Relaxed point defects in BaNi2As2 (I4/mmm)

Each is one defect in a periodic cell, named by the atoms that it adds and removes. Nearby atoms may have rearranged, and its site needn't be the most stable one. Unless it was free, the lattice is the bulk crystal's, which may come from another functional.

One interstitial H atom (As16Ba8HNi16), relaxed in r2SCAN with the lattice free:
41
Lattice="-8.3129 -0.2338 0.074 -0.234 -8.2919 -0.0686 -0.0954 0.0963 11.7569" pbc="T T T"
As -6.296 -6.45 1.8
As -2.168 -6.366 1.846
As -6.198 -2.392 1.825
As -2.022 -2.146 1.879
Ni -6.387 -0.301 2.737
Ni -2.371 -4.273 2.844
Ni -8.347 -6.333 2.901
Ni -4.214 -6.126 2.891
Ni -4.099 -2.037 2.895
Ni -6.47 -4.449 2.973
Ni -8.21 -2.164 2.971
Ni -2.158 -0.153 3.175
As -4.623 -8.255 3.82
As -0.247 -4.043 3.894
As -8.495 -8.405 3.98
As -4.374 -4.111 4.012
H -2.194 -0.035 4.692
Ba -2.244 -6.178 5.816
Ba -6.424 -6.351 5.854
Ba -6.305 -2.181 5.88
Ba -2.167 -2.181 5.886
As -4.099 -0.144 7.74
As -8.351 -4.429 7.779
As -4.208 -4.291 7.758
As -8.247 -0.282 7.814
Ni -2.229 -8.152 8.716
Ni -0.359 -6.296 8.742
Ni -6.372 -8.262 8.786
Ni -4.516 -6.404 8.773
Ni -6.258 -4.099 8.812
Ni -2.082 -4.021 8.795
Ni -4.405 -2.232 8.807
Ni -0.224 -2.154 8.78
As -6.564 -6.21 9.842
As -2.409 -6.118 9.816
As -2.283 -1.959 9.828
As -6.441 -2.061 9.905
Ba -4.412 -8.305 11.721
Ba -4.33 -4.17 11.707
Ba -0.111 0.093 11.717
Ba -8.52 -4.279 11.785
